Relaxed crystal structures

IrS2 (P-3m1), relaxed in r2SCAN:
{"group": "P-3m1", "cell": {"a": 3.523, "c": 4.924}, "sites": [["Ir", "1a", 0, 0, 0], ["S", "2d", "1/3", "2/3", 0.2457]]}

IrSe2 (P-3m1), relaxed in r2SCAN:
{"group": "P-3m1", "cell": {"a": 3.688, "c": 5.185}, "sites": [["Ir", "1a", 0, 0, 0], ["Se", "2d", "1/3", "2/3", 0.2491]]}

IrS2 (P-1), relaxed in r2SCAN:
{"group": "P-1", "cell": {"a": 3.566, "b": 14.626, "c": 6.149, "alpha": 118.52, "beta": 103.36, "gamma": 87.17}, "sites": [["Ir", "1a", 0, 0, 0], ["Ir", "2i", 0.4746, 0.2171, 0.0104], ["Ir", "2i", 0.7601, 0.3895, 0.9879], ["S", "2i", 0.8982, 0.0969, 0.7759], ["S", "2i", 0.5653, 0.114, 0.221], ["S", "2i", 0.0389, 0.3205, 0.259], ["S", "2i", 0.1936, 0.2844, 0.7392], ["S", "2i", 0.6669, 0.4927, 0.779]]}

IrS2 (P-1), relaxed in r2SCAN:
{"group": "P-1", "cell": {"a": 3.569, "b": 5.736, "c": 6.444, "alpha": 114.97, "beta": 101.7, "gamma": 96.03}, "sites": [["Ir", "2i", 0.1922, 0.2173, 0.4895], ["S", "2i", 0.1748, 0.4868, 0.2912], ["S", "2i", 0.4253, 0.0395, 0.745]]}

IrZn2 (I4/mmm), relaxed in r2SCAN:
{"group": "I4/mmm", "cell": {"a": 3.075, "c": 8.621}, "sites": [["Ir", "2a", 0, 0, 0], ["Zn", "4e", 0, 0, 0.3348]]}

IrS2 (P-1), relaxed in r2SCAN:
{"group": "P-1", "cell": {"a": 3.567, "b": 60.243, "c": 6.372, "alpha": 116.66, "beta": 101.99, "gamma": 90.51}, "sites": [["Ir", "1a", 0, 0, 0], ["Ir", "2i", 0.5213, 0.0521, -0.0005], ["Ir", "2i", 0.8435, 0.0932, 0.9716], ["Ir", "2i", 0.3697, 0.1465, -0.0112], ["Ir", "2i", 0.6878, 0.1878, 0.9675], ["Ir", "2i", 0.218, 0.2415, -0.0083], ["Ir", "2i", 0.5362, 0.2828, 0.9726], ["Ir", "2i", 0.067, 0.3366, -0.0018], ["Ir", "2i", 0.3853, 0.378, 0.9795], ["Ir", "2i", 0.9162, 0.4317, 0.0056], ["Ir", "2i", 0.2345, 0.4731, 0.987], ["S", "2i", 0.9304, 0.0233, 0.7798], ["S", "2i", 0.7801, 0.1183, 0.7669], ["S", "2i", 0.5811, 0.0273, 0.2076], ["S", "2i", 0.0987, 0.0767, 0.2344], ["S", "2i", 0.2639, 0.0682, 0.7362], ["S", "2i", 0.6279, 0.2134, 0.7683], ["S", "2i", 0.432, 0.1214, 0.1914], ["S", "2i", 0.9498, 0.1711, 0.2266], ["S", "2i", 0.1077, 0.1633, 0.7294], ["S", "2i", 0.4768, 0.3085, 0.7744], ["S", "2i", 0.2777, 0.2159, 0.1907], ["S", "2i", 0.7984, 0.266, 0.2304], ["S", "2i", 0.9558, 0.2584, 0.7339], ["S", "2i", 0.326, 0.4037, 0.7816], ["S", "2i", 0.1263, 0.3109, 0.1964], ["S", "2i", 0.6475, 0.361, 0.2371], ["S", "2i", 0.8048, 0.3535, 0.7407], ["S", "2i", 0.1752, 0.4988, 0.789], ["S", "2i", 0.9755, 0.406, 0.2035], ["S", "2i", 0.4967, 0.4562, 0.2444], ["S", "2i", 0.654, 0.4487, 0.7481]]}

IrSn2 (Fm-3m), relaxed in SCAN:
{"group": "Fm-3m", "cell": {"a": 6.319}, "sites": [["Ir", "4a", 0, 0, 0], ["Sn", "8c", 0.25, 0.25, 0.25]]}

IrBi2 (P31m), relaxed in r2SCAN:
{"group": "P31m", "cell": {"a": 6.678, "c": 6.18}, "sites": [["Ir", "3c", 0.2557, 0, 0.36], ["Bi", "1a", 0, 0, 0.0228], ["Bi", "2b", "1/3", "2/3", 0.1629], ["Bi", "3c", 0.6191, 0, 0.6106]]}

IrBi2 (Pa-3), relaxed in r2SCAN:
{"group": "Pa-3", "cell": {"a": 6.683}, "sites": [["Ir", "4a", 0, 0, 0], ["Bi", "8c", 0.3685, 0.3685, 0.3685]]}
